Relaxed crystal structures

ReF7 (P-1), relaxed in r2SCAN+rVV10:
{"group": "P-1", "cell": {"a": 4.843, "b": 5.15, "c": 8.811, "alpha": 85.42, "beta": 98.45, "gamma": 111.77}, "sites": [["Re", "2i", 0.1364, 0.3501, 0.2457], ["F", "2i", 0.029, 0.7469, 0.571], ["F", "2i", 0.12, 0.4519, 0.7647], ["F", "2i", 0.2167, 0.9287, 0.821], ["F", "2i", 0.2671, 0.6321, 0.0992], ["F", "2i", 0.3366, 0.1353, 0.3504], ["F", "2i", 0.2483, 0.194, 0.0945], ["F", "2i", 0.4218, 0.6243, 0.3635]]}

ReOF5 (P-1), relaxed in r2SCAN+rVV10:
{"group": "P-1", "cell": {"a": 4.861, "b": 4.906, "c": 8.994, "alpha": 90.8, "beta": 89.45, "gamma": 120.07}, "sites": [["Re", "2i", 0.353, 0.6638, 0.2568], ["O", "2i", 0.6293, 0.6654, 0.3681], ["F", "2i", 0.3273, 0.9709, 0.3656], ["F", "2i", 0.0181, 0.3599, 0.3643], ["F", "2i", 0.0291, 0.6633, 0.1404], ["F", "2i", 0.3259, 0.3584, 0.1295], ["F", "2i", 0.6332, 0.9652, 0.1306]]}

ReO3Cl (Pmn21), relaxed in r2SCAN+rVV10:
{"group": "Pmn2_1", "cell": {"a": 6.644, "b": 6.002, "c": 4.693}, "sites": [["Re", "2a", 0, 0.778, 0], ["O", "2a", 0, 0.7818, 0.3627], ["O", "4b", 0.2091, 0.6416, 0.8889], ["Cl", "2a", 0, 0.1311, 0.8607]]}

ReF6 (C2/c), relaxed in r2SCAN+rVV10:
{"group": "C2/c", "cell": {"a": 4.82, "b": 8.537, "c": 9.064, "beta": 90.98}, "sites": [["Re", "4e", 0, 0.166, 0.25], ["F", "8f", 0.1482, 0.3211, 0.3677], ["F", "8f", 0.1489, 0.011, 0.3675], ["F", "8f", 0.1956, 0.3344, 0.8693]]}

ReH3CO3 (Pmn21), relaxed in r2SCAN+rVV10:
{"group": "Pmn2_1", "cell": {"a": 6.887, "b": 5.649, "c": 4.941}, "sites": [["Re", "2a", 0, 0.823, 0], ["O", "2a", 0, 0.8341, 0.345], ["O", "4b", 0.2067, 0.6961, 0.8787], ["C", "2a", 0, 0.1688, 0.8804], ["H", "2a", 0, 0.1811, 0.66], ["H", "4b", 0.1303, 0.2516, 0.9643]]}

ReNF4 (I4), relaxed in r2SCAN+rVV10:
{"group": "I4", "cell": {"a": 6.274, "c": 4.073}, "sites": [["Re", "2a", 0, 0, 0], ["N", "2a", 0, 0, 0.4062], ["F", "8c", 0.2768, 0.0851, 0.9192]]}
